Relaxed structures from a DFT study of InCl3 adsorbed on bare amorphous InGaZnO4

They can include metastable forms and reference structures, such as a clean host or a free molecule. Learned potentials proposed many of the starting structures, and made any amorphous part.

A slab (Cl3Ga12H6In13O51Zn12), relaxed in r2SCAN+rVV10 with the first 49 atoms held:
97
Lattice="10.829 0 0 0.3179 10.7511 0 0 0 32" pbc="T T F"
H 6.159 1.301 5.038
H 9.985 6.903 5
O 6.706 1.677 5.732
H 1.831 8.44 5.737
O 10.09 6.826 5.95
H 6.772 5.285 6.134
O 8.868 9.608 6.05
O 2.513 8.651 6.381
H 3.297 10.146 6.561
Zn 3.717 7.121 6.902
Zn 6.086 3.032 7.03
O 6.423 4.947 6.963
O 2.601 5.678 7.016
In 7.698 0.346 7.124
Zn 0.766 6.134 7.088
Ga 9.493 8.29 7.071
O 3.888 10.652 7.162
O 5.386 7.717 7.442
O 4.489 2.702 8.114
O 0.259 7.92 8.051
O 1.716 3.176 8.243
Zn 1.709 9.127 8.236
Ga 4.83 9.322 8.173
O 7.258 2.042 8.269
In 2.622 1.39 8.402
H 9.552 5.044 8.396
O 10.501 5.272 8.447
O 8.415 7.617 8.45
O 6.345 10.305 8.376
In 3.377 4.463 8.578
In 6.727 6.307 8.645
O 9.246 10.389 8.787
O 0.994 0.127 8.881
O 3.435 8.629 9.243
In 5.629 1.426 9.6
O 8.09 4.944 9.619
O 4.987 5.459 9.582
Ga 10.218 0.599 9.681
O 9.913 2.411 9.734
Zn 8.079 2.971 9.749
In 10.23 7.105 9.838
In 7.68 9.351 9.783
In 0.573 3.853 9.89
O 3.678 0.929 10.12
O 2.184 5.177 10.183
Zn 4.381 7.154 10.381
O 6.287 7.765 10.385
O 6.467 2.804 10.964
Zn 2.419 8.977 10.968
O 6.542 0.064 10.999
O 0.606 8.429 10.956
O 10.423 5.503 11.197
O 8.835 8.286 11.175
Zn 5.716 4.563 11.261
O 1.488 2.468 11.412
Ga 8.699 4.961 11.44
O 9.956 0.303 11.525
Ga 2.911 1.278 11.782
O 3.227 7.329 11.913
Ga 7.118 7.511 12.124
Ga 10.211 9.254 12.063
In 2.391 5.404 12.215
O 7.165 5.654 12.161
O 2.826 10.29 12.287
O 9.023 3.369 12.371
In 10.643 2.014 12.629
O 4.283 4.598 12.555
In 6.345 1.163 12.674
O 4.307 1.72 12.922
O 5.753 8.368 13.23
Zn 3.865 8.46 13.39
O 8.335 7.855 13.56
Ga 4.704 3.349 13.829
O 1.281 4.711 13.807
O 10.688 9.614 13.815
O 6.521 2.889 13.917
O 1.285 1.538 14.042
Zn 1.883 10.446 14.029
Ga 8.233 3.397 14.089
O 7.425 10.622 14.175
Ga 6.981 8.879 14.528
O 9.363 1.959 14.574
Zn 9.275 10.737 14.638
O 8.864 5.004 14.724
O 2.506 8.774 14.692
Zn 0.778 8.167 14.905
Ga 10.749 5.112 14.975
Ga 8.57 6.841 15.113
In 2.048 3.003 15.307
O 3.932 3.539 15.413
O 10.439 6.864 15.463
O 7.332 7.833 15.979
O 0.345 3.821 16.176
In 10.071 2.091 16.659
Cl 9.758 10.364 16.839
Cl 1.543 1.307 17.249
Cl 8.144 3.052 17.57

A slab (Cl3Ga12H6In13O51Zn12), relaxed in r2SCAN+rVV10 with the first 49 atoms held:
97
Lattice="10.829 0 0 0.3179 10.7511 0 0 0 32" pbc="T T F"
H 6.159 1.301 5.038
H 9.985 6.903 5
O 6.706 1.677 5.732
H 1.831 8.44 5.737
O 10.09 6.826 5.95
H 6.772 5.285 6.134
O 8.868 9.608 6.05
O 2.513 8.651 6.381
H 3.297 10.146 6.561
Zn 3.717 7.121 6.902
Zn 6.086 3.032 7.03
O 6.423 4.947 6.963
O 2.601 5.678 7.016
In 7.698 0.346 7.124
Zn 0.766 6.134 7.088
Ga 9.493 8.29 7.071
O 3.888 10.652 7.162
O 5.386 7.717 7.442
O 4.489 2.702 8.114
O 0.259 7.92 8.051
O 1.716 3.176 8.243
Zn 1.709 9.127 8.236
Ga 4.83 9.322 8.173
O 7.258 2.042 8.269
In 2.622 1.39 8.402
H 9.552 5.044 8.396
O 10.501 5.272 8.447
O 8.415 7.617 8.45
O 6.345 10.305 8.376
In 3.377 4.463 8.578
In 6.727 6.307 8.645
O 9.246 10.389 8.787
O 0.994 0.127 8.881
O 3.435 8.629 9.243
In 5.629 1.426 9.6
O 8.09 4.944 9.619
O 4.987 5.459 9.582
Ga 10.218 0.599 9.681
O 9.913 2.411 9.734
Zn 8.079 2.971 9.749
In 10.23 7.105 9.838
In 7.68 9.351 9.783
In 0.573 3.853 9.89
O 3.678 0.929 10.12
O 2.184 5.177 10.183
Zn 4.381 7.154 10.381
O 6.287 7.765 10.385
O 6.467 2.804 10.964
Zn 2.419 8.977 10.968
O 6.542 0.064 10.998
O 0.606 8.43 10.956
O 10.423 5.503 11.197
O 8.835 8.286 11.175
Zn 5.716 4.563 11.261
O 1.488 2.467 11.411
Ga 8.699 4.961 11.44
O 9.956 0.303 11.525
Ga 2.911 1.278 11.783
O 3.226 7.329 11.913
Ga 7.118 7.511 12.124
Ga 10.211 9.254 12.064
In 2.392 5.404 12.216
O 7.165 5.654 12.16
O 2.828 10.289 12.287
O 9.023 3.368 12.37
In 10.643 2.014 12.629
O 4.284 4.599 12.555
In 6.345 1.162 12.674
O 4.308 1.72 12.922
O 5.754 8.369 13.229
Zn 3.865 8.462 13.389
O 8.335 7.855 13.56
Ga 4.705 3.35 13.829
O 1.281 4.71 13.807
O 10.689 9.614 13.815
O 6.522 2.889 13.916
O 1.287 1.537 14.04
Zn 1.883 10.446 14.03
Ga 8.234 3.397 14.088
O 7.426 10.622 14.174
Ga 6.981 8.879 14.528
O 9.364 1.959 14.577
Zn 9.276 10.738 14.64
O 8.865 5.003 14.725
O 2.506 8.773 14.692
Zn 0.779 8.168 14.907
Ga 10.75 5.111 14.977
Ga 8.57 6.84 15.113
In 2.048 3.001 15.307
O 3.933 3.537 15.412
O 10.44 6.864 15.462
O 7.331 7.831 15.978
O 0.346 3.82 16.177
In 10.073 2.089 16.664
Cl 9.757 10.361 16.84
Cl 1.545 1.302 17.247
Cl 8.153 3.047 17.59
